Relaxed structures from a DFT study of the reaction Br* + H* → HBr(g) (recombinative desorption) at the two atoms of one dimer (Si-Br and Si-H) on otherwise Cl-covered Si(001)-2×1

They can include metastable forms, forms that only their symmetry keeps from distorting, and reference structures, such as a clean host or a free molecule. Many lattices were held, and may come from another functional. Learned potentials proposed many of the starting structures, and made any amorphous part.

A slab (1 Br, 14 Cl, 33 H and 112 Si atoms), relaxed in r2SCAN+rVV10 with the first 64 atoms held:
160
Lattice="15.3748 0 0 0 15.3748 0 0 0 25" pbc="T T F"
H 1.922 0.789 6
H 5.766 0.789 6
H 9.609 0.789 6
H 13.453 0.789 6
H 1.922 3.055 6
H 5.766 3.055 6
H 9.609 3.055 6
H 13.453 3.055 6
H 1.922 4.633 6
H 5.766 4.633 6
H 9.609 4.633 6
H 13.453 4.633 6
H 1.922 6.899 6
H 5.766 6.899 6
H 9.609 6.899 6
H 13.453 6.899 6
H 1.922 8.476 6
H 5.766 8.476 6
H 9.609 8.476 6
H 13.453 8.476 6
H 1.922 10.742 6
H 5.766 10.742 6
H 9.609 10.742 6
H 13.453 10.742 6
H 1.922 12.32 6
H 5.766 12.32 6
H 9.609 12.32 6
H 13.453 12.32 6
H 1.922 14.586 6
H 5.766 14.586 6
H 9.609 14.586 6
H 13.453 14.586 6
Si 1.922 1.922 6.968
Si 5.766 1.922 6.968
Si 9.609 1.922 6.968
Si 13.453 1.922 6.968
Si 1.922 5.766 6.968
Si 5.766 5.766 6.968
Si 9.609 5.766 6.968
Si 13.453 5.766 6.968
Si 1.922 9.609 6.968
Si 5.766 9.609 6.968
Si 9.609 9.609 6.968
Si 13.453 9.609 6.968
Si 1.922 13.453 6.968
Si 5.766 13.453 6.968
Si 9.609 13.453 6.968
Si 13.453 13.453 6.968
Si 0 1.922 8.327
Si 3.844 1.922 8.327
Si 7.687 1.922 8.327
Si 11.531 1.922 8.327
Si 0 5.766 8.327
Si 3.844 5.766 8.327
Si 7.687 5.766 8.327
Si 11.531 5.766 8.327
Si 0 9.609 8.327
Si 3.844 9.609 8.327
Si 7.687 9.609 8.327
Si 11.531 9.609 8.327
Si 0 13.453 8.327
Si 3.844 13.453 8.327
Si 7.687 13.453 8.327
Si 11.531 13.453 8.327
Si 3.874 0 9.681
Si 7.658 0 9.683
Si 11.562 0 9.682
Si 15.343 0 9.683
Si 3.875 3.844 9.682
Si 7.656 3.843 9.682
Si 11.561 3.843 9.681
Si 15.343 3.844 9.683
Si 3.874 7.687 9.682
Si 7.656 7.687 9.682
Si 11.56 7.687 9.682
Si 15.343 7.687 9.682
Si 3.875 11.53 9.682
Si 7.655 11.531 9.682
Si 11.56 11.532 9.681
Si 15.343 11.531 9.682
Si 1.922 0 10.959
Si 9.611 0 10.961
Si 1.922 3.843 10.959
Si 9.609 3.843 10.957
Si 1.921 7.687 10.959
Si 9.607 7.688 10.96
Si 1.922 11.531 10.958
Si 9.608 11.533 10.957
Si 5.765 0 11.114
Si 13.452 0 11.116
Si 5.766 3.846 11.118
Si 13.45 3.843 11.115
Si 5.765 7.687 11.116
Si 13.451 7.687 11.114
Si 5.765 11.528 11.118
Si 13.45 11.532 11.114
Si 1.922 1.921 12.28
Si 9.613 1.923 12.281
Si 1.923 5.764 12.278
Si 9.609 5.763 12.276
Si 1.922 9.609 12.278
Si 9.609 9.613 12.276
Si 1.923 13.452 12.279
Si 9.612 13.452 12.281
Si 5.765 1.922 12.51
Si 13.452 1.922 12.513
Si 5.767 5.769 12.517
Si 13.446 5.764 12.509
Si 5.766 9.605 12.517
Si 13.445 9.61 12.509
Si 5.764 13.452 12.51
Si 13.45 13.453 12.512
Si 0.093 1.922 13.76
Si 3.751 1.921 13.76
Si 7.781 1.921 13.756
Si 11.439 1.924 13.767
Si 0.089 5.761 13.752
Si 3.749 5.767 13.763
Si 7.786 5.768 13.762
Si 11.431 5.775 13.759
Si 0.088 9.611 13.751
Si 3.747 9.606 13.763
Si 7.785 9.607 13.762
Si 11.43 9.6 13.76
Si 0.092 13.454 13.757
Si 3.75 13.451 13.76
Si 7.78 13.454 13.757
Si 11.438 13.451 13.767
Si 0.711 -0.001 14.971
Si 8.397 0 14.97
Si 10.816 0 14.974
Si 0.712 3.844 14.971
Si 3.131 3.843 14.971
Si 8.397 3.841 14.969
Si 10.815 3.853 14.968
Si 0.697 7.687 14.959
Si 3.115 7.686 14.975
Si 8.422 7.687 14.974
Si 10.831 7.687 14.994
Si 0.708 11.531 14.967
Si 3.127 11.529 14.971
Si 8.395 11.534 14.97
Si 10.814 11.523 14.969
Si 3.13 15.373 14.971
H 11.345 7.688 16.39
Cl 0.01 -0.001 16.906
Cl 7.693 0.001 16.904
Cl 11.514 -0.001 16.91
Cl 0.009 3.846 16.905
Cl 3.84 3.839 16.903
Cl 7.692 3.819 16.902
Cl 11.509 3.897 16.908
Cl 3.786 7.684 16.919
Cl 15.33 7.687 16.882
Cl 3.831 11.525 16.905
Cl 11.501 11.479 16.911
Cl 15.37 11.534 16.897
Cl 7.69 11.554 16.902
Cl 3.832 15.37 16.905
Br 7.643 7.687 17.061

A slab (1 Br, 14 Cl, 33 H and 112 Si atoms), relaxed in r2SCAN+rVV10 with the first 64 atoms held:
160
Lattice="15.3748 0 0 0 15.3748 0 0 0 25" pbc="T T F"
H 1.922 0.789 6
H 5.766 0.789 6
H 9.609 0.789 6
H 13.453 0.789 6
H 1.922 3.055 6
H 5.766 3.055 6
H 9.609 3.055 6
H 13.453 3.055 6
H 1.922 4.633 6
H 5.766 4.633 6
H 9.609 4.633 6
H 13.453 4.633 6
H 1.922 6.899 6
H 5.766 6.899 6
H 9.609 6.899 6
H 13.453 6.899 6
H 1.922 8.476 6
H 5.766 8.476 6
H 9.609 8.476 6
H 13.453 8.476 6
H 1.922 10.742 6
H 5.766 10.742 6
H 9.609 10.742 6
H 13.453 10.742 6
H 1.922 12.32 6
H 5.766 12.32 6
H 9.609 12.32 6
H 13.453 12.32 6
H 1.922 14.586 6
H 5.766 14.586 6
H 9.609 14.586 6
H 13.453 14.586 6
Si 1.922 1.922 6.968
Si 5.766 1.922 6.968
Si 9.609 1.922 6.968
Si 13.453 1.922 6.968
Si 1.922 5.766 6.968
Si 5.766 5.766 6.968
Si 9.609 5.766 6.968
Si 13.453 5.766 6.968
Si 1.922 9.609 6.968
Si 5.766 9.609 6.968
Si 9.609 9.609 6.968
Si 13.453 9.609 6.968
Si 1.922 13.453 6.968
Si 5.766 13.453 6.968
Si 9.609 13.453 6.968
Si 13.453 13.453 6.968
Si 0 1.922 8.327
Si 3.844 1.922 8.327
Si 7.687 1.922 8.327
Si 11.531 1.922 8.327
Si 0 5.766 8.327
Si 3.844 5.766 8.327
Si 7.687 5.766 8.327
Si 11.531 5.766 8.327
Si 0 9.609 8.327
Si 3.844 9.609 8.327
Si 7.687 9.609 8.327
Si 11.531 9.609 8.327
Si 0 13.453 8.327
Si 3.844 13.453 8.327
Si 7.687 13.453 8.327
Si 11.531 13.453 8.327
Si 3.876 0 9.684
Si 7.66 0 9.684
Si 11.559 -0.001 9.685
Si 15.344 0 9.681
Si 3.875 3.845 9.685
Si 7.655 3.842 9.68
Si 11.56 3.842 9.683
Si 15.337 3.846 9.685
Si 3.873 7.687 9.681
Si 7.664 7.687 9.681
Si 11.569 7.686 9.679
Si 15.342 7.687 9.682
Si 3.874 11.531 9.683
Si 7.656 11.533 9.678
Si 11.565 11.534 9.678
Si 15.339 11.53 9.685
Si 9.611 11.539 10.947
Si 1.921 0 10.959
Si 9.608 0.002 10.971
Si 1.919 3.845 10.957
Si 9.604 3.842 10.956
Si 1.921 7.687 10.958
Si 9.618 7.684 10.953
Si 1.921 11.53 10.959
Si 5.77 0.002 11.118
Si 13.453 0.001 11.115
Si 5.77 3.848 11.12
Si 13.445 3.853 11.124
Si 5.769 7.684 11.107
Si 13.457 7.686 11.119
Si 5.769 11.529 11.115
Si 13.448 11.522 11.123
Si 1.92 1.923 12.278
Si 9.611 1.928 12.288
Si 1.919 5.766 12.28
Si 9.646 5.763 12.276
Si 1.921 9.608 12.28
Si 9.665 9.617 12.254
Si 9.613 13.447 12.286
Si 1.92 13.452 12.279
Si 5.77 1.925 12.517
Si 13.451 1.924 12.509
Si 5.774 5.776 12.518
Si 13.423 5.773 12.528
Si 5.767 9.599 12.504
Si 13.429 9.601 12.523
Si 5.765 13.45 12.513
Si 13.454 13.452 12.507
Si 7.815 9.595 13.701
Si 0.091 1.924 13.759
Si 3.75 1.923 13.757
Si 7.783 1.929 13.776
Si 11.443 1.934 13.767
Si 0.081 5.766 13.752
Si 3.751 5.766 13.76
Si 7.805 5.767 13.751
Si 11.419 5.866 13.803
Si 11.426 9.501 13.796
Si 0.084 9.609 13.753
Si 3.754 9.605 13.762
Si 11.445 13.447 13.765
Si 0.092 13.453 13.761
Si 3.749 13.453 13.759
Si 7.778 13.454 13.772
Si 8.701 7.694 14.771
Si 8.456 11.501 14.899
Si 10.871 11.487 14.942
Si 0.712 0.002 14.971
Si 3.131 0.002 14.968
Si 8.412 0.002 14.98
Si 10.831 0.002 14.972
Si 0.708 3.849 14.968
Si 3.128 3.844 14.968
Si 8.436 3.859 14.964
Si 10.854 3.885 14.956
Si 0.696 7.687 14.963
Si 3.113 7.685 14.967
Si 0.71 11.528 14.97
Si 3.13 11.53 14.966
Si 11.026 7.688 15.301
Cl 0.022 0.006 16.91
Cl 3.84 0.003 16.901
Cl 0.007 3.85 16.903
Cl 3.839 3.84 16.902
Cl 11.517 3.875 16.909
Cl 7.717 3.954 16.904
Cl 3.786 7.681 16.92
Cl 15.366 7.694 16.898
Cl 7.718 11.341 16.89
Cl 0.016 11.538 16.908
Cl 3.846 11.531 16.903
Cl 11.497 11.498 16.909
Cl 7.71 15.355 16.919
Cl 11.532 15.372 16.907
Br 7.538 7.87 17.048
H 7.614 9.364 17.037
